Relaxed structures: I-42m Cu2ZnGeS4(001) on Pm-3m SrTiO3(100)

1 cell of Cu2ZnGeS4(001) on 2 of SrTiO3(100), with [100] along [011]; the film is strained by +4.9% and +4.9% in the plane and −6.5% along its normal. The learned potential PET-MAD placed the film on the substrate, for up to three pairs of terminations. DFT then relaxed up to 6 Å on each side of the interface, with the rest of the substrate held and the rest of the film rigid, and the same atoms of each slab alone.

The interface (10 Cu, 5 Ge, 30 O, 20 S, 10 Sr, 10 Ti and 5 Zn atoms), relaxed in r2SCAN+rVV10:
90
Lattice="3.902 3.902 0 -3.902 3.902 0 0 0 56" pbc="T T F"
O 1.948 1.948 6.612
O 1.948 5.85 6.612
Sr -3.898 3.904 6.821
Sr 0.004 3.904 6.821
Ti -1.95 1.952 8.513
Ti 1.952 1.952 8.513
O -0.001 1.949 8.558
O -1.952 3.9 8.557
O 1.95 3.9 8.557
O -0.001 5.851 8.558
O 1.95 1.949 10.524
O 1.95 5.851 10.524
Sr -3.9 3.903 10.566
Sr 0.002 3.903 10.566
Ti -1.951 1.951 12.459
O 0 1.951 12.459
Ti 1.951 1.951 12.459
O -1.951 3.902 12.459
O 1.951 3.902 12.459
O 0 5.853 12.459
Sr 0 0 14.41
O -1.951 1.951 14.41
O 1.951 1.951 14.41
Sr 0 3.902 14.41
Ti -1.951 1.951 16.361
O 0 1.951 16.361
Ti 1.951 1.951 16.361
O -1.951 3.902 16.361
O 1.951 3.902 16.361
O 0 5.853 16.361
Sr 0 0 18.312
O -1.951 1.951 18.312
O 1.951 1.951 18.312
Sr 0 3.902 18.312
O 2.051 3.916 20.233
Ti -1.968 5.826 20.248
O 0.007 5.78 20.24
Ti 1.939 5.816 20.246
O 0.006 2.059 20.26
O -2.033 3.918 20.279
O 1.979 2.014 22.204
O 1.927 5.828 22.206
Sr -0.007 3.895 22.27
Sr -0.007 7.751 22.265
O 0.001 1.987 24.013
O -1.952 3.949 24.09
Ti -2.011 5.767 24.078
Ti 2.005 5.77 24.082
O -0.001 5.898 24.092
O 1.952 3.953 24.205
Cu -0.005 5.928 26.012
S 1.866 1.95 26.849
S -1.878 2.064 26.854
Ge -1.953 3.96 28.096
Zn 1.945 3.96 28.121
S -3.821 3.953 29.395
S -0.088 3.962 29.398
Cu -0.003 2.005 30.594
Cu -0.003 5.91 30.597
S 1.95 2.081 31.803
S 1.946 5.836 31.803
Zn -1.957 3.958 33.079
Ge 1.945 3.958 33.079
S 0.067 3.956 34.355
S 3.821 3.959 34.357
Cu -0.004 2.008 35.551
Cu -0.003 5.908 35.553
S -1.952 2.081 36.751
S -1.956 5.836 36.752
Ge -1.957 3.958 38.027
Zn 1.945 3.958 38.028
S -3.835 3.956 39.303
S -0.081 3.959 39.305
Cu -0.003 2.006 40.501
Cu -0.004 5.91 40.5
S 1.95 2.081 41.7
S 1.946 5.836 41.7
Zn -1.957 3.958 42.976
Ge 1.945 3.958 42.976
S 0.067 3.956 44.252
S 3.821 3.959 44.254
Cu -0.001 5.91 45.447
Cu 0 2.007 45.46
S -1.96 2.085 46.649
S -1.945 5.843 46.647
Ge -1.958 3.964 47.947
Zn 1.944 3.962 47.982
S 0.093 0.215 49.259
S -0.109 3.812 49.259
Cu -0.021 5.916 49.446

The strained slab of I-42m Cu2ZnGeS4(001) alone (10 Cu, 5 Ge, 20 S and 5 Zn atoms), relaxed in r2SCAN+rVV10:
40
Lattice="3.902 3.902 0 -3.902 3.902 0 0 0 35.84" pbc="T T F"
Cu -0.01 5.913 6.501
S 1.79 1.911 6.693
S -1.808 2.106 6.69
Ge -1.961 3.959 7.999
Zn 1.945 3.959 7.97
S -3.836 3.953 9.302
S -0.082 3.966 9.297
Cu -0.009 2.009 10.491
Cu -0.007 5.906 10.495
S 1.947 2.084 11.696
S 1.943 5.839 11.696
Zn -1.96 3.962 12.972
Ge 1.942 3.961 12.972
S 0.064 3.959 14.248
S 3.818 3.962 14.25
Cu -0.007 2.011 15.444
Cu -0.006 5.912 15.446
S -1.955 2.084 16.644
S -1.959 5.839 16.644
Ge -1.96 3.961 17.92
Zn 1.942 3.962 17.92
S -3.838 3.959 19.196
S -0.084 3.962 19.198
Cu -0.006 2.01 20.394
Cu -0.007 5.913 20.392
S 1.947 2.084 21.593
S 1.943 5.839 21.593
Zn -1.96 3.962 22.869
Ge 1.942 3.961 22.869
S 0.064 3.959 24.144
S 3.818 3.962 24.147
Cu -0.004 5.913 25.34
Cu -0.003 2.01 25.353
S -1.962 2.088 26.542
S -1.947 5.846 26.54
Ge -1.961 3.967 27.84
Zn 1.941 3.965 27.875
S 0.09 0.218 29.152
S -0.112 3.815 29.152
Cu -0.024 5.92 29.339

The interface (10 Cu, 5 Ge, 30 O, 20 S, 10 Sr, 10 Ti and 5 Zn atoms), relaxed in r2SCAN+rVV10:
90
Lattice="3.902 3.902 0 -3.902 3.902 0 0 0 56" pbc="T T F"
O -1.913 3.937 6.548
O 1.989 3.937 6.548
Ti 1.89 1.905 6.642
O 0.046 1.98 6.554
Ti 1.89 5.806 6.642
O 0.046 5.881 6.554
Sr -0.035 3.886 8.382
Sr 3.867 3.886 8.382
O -1.932 1.957 8.482
O -1.932 5.859 8.482
O 0.022 1.952 10.433
O -1.923 3.902 10.433
O 1.979 3.902 10.433
O 0.022 5.854 10.433
Ti 1.908 1.948 10.45
Ti 1.908 5.85 10.45
Sr 0 0 12.372
O -1.951 1.951 12.372
O 1.951 1.951 12.372
Sr 0 3.902 12.372
Ti -1.951 1.951 14.323
O 0 1.951 14.323
Ti 1.951 1.951 14.323
O -1.951 3.902 14.323
O 1.951 3.902 14.323
O 0 5.853 14.323
Sr 0 0 16.274
O -1.951 1.951 16.274
O 1.951 1.951 16.274
Sr 0 3.902 16.274
Ti -1.951 1.951 18.225
O 0 1.951 18.225
Ti 1.951 1.951 18.225
O -1.951 3.902 18.225
O 1.951 3.902 18.225
O 0 5.853 18.225
Sr -0.003 3.894 20.139
Sr 0.002 7.799 20.138
O -1.94 1.956 20.18
O 1.946 1.959 20.152
O -0.009 1.908 22.141
O -1.916 3.894 22.133
O 1.914 3.92 22.128
Ti 1.944 5.824 22.118
O 0.013 5.887 22.104
Ti -1.95 5.837 22.193
Sr -0.037 3.849 23.922
Sr 0.029 7.764 23.917
O 1.986 1.995 24.029
O -1.967 1.997 24.137
Cu 1.889 5.354 25.984
S 0.015 1.094 26.898
S -0.06 4.833 26.883
Ge 0.037 2.971 28.173
Zn 0.012 6.883 28.171
S -1.852 2.962 29.453
S 1.9 2.958 29.467
Cu -1.93 4.904 30.664
Cu 1.972 4.918 30.656
S 0.019 0.935 31.869
S 0.023 4.985 31.869
Zn 0.018 2.96 33.145
Ge 0.017 6.862 33.145
S -2.008 2.961 34.423
S 2.042 2.958 34.421
Cu -1.931 4.912 35.617
Cu 1.972 4.91 35.618
S 0.023 1.083 36.817
S 0.019 4.837 36.817
Ge 0.018 2.96 38.093
Zn 0.018 6.862 38.093
S -1.86 2.958 39.369
S 1.894 2.961 39.371
Cu -1.93 4.91 40.567
Cu 1.97 4.912 40.565
S 0.019 0.935 41.766
S 0.023 4.985 41.766
Zn 0.018 2.96 43.042
Ge 0.017 6.862 43.041
S -2.008 2.961 44.319
S 2.042 2.958 44.317
Cu -1.927 4.911 45.526
Cu 1.974 4.911 45.513
S 0.015 1.087 46.715
S 0.03 4.845 46.713
Ge 0.017 2.966 48.013
Zn 0.017 6.866 48.048
S 1.866 2.814 49.325
S -1.834 3.119 49.325
Cu 1.954 4.918 49.512
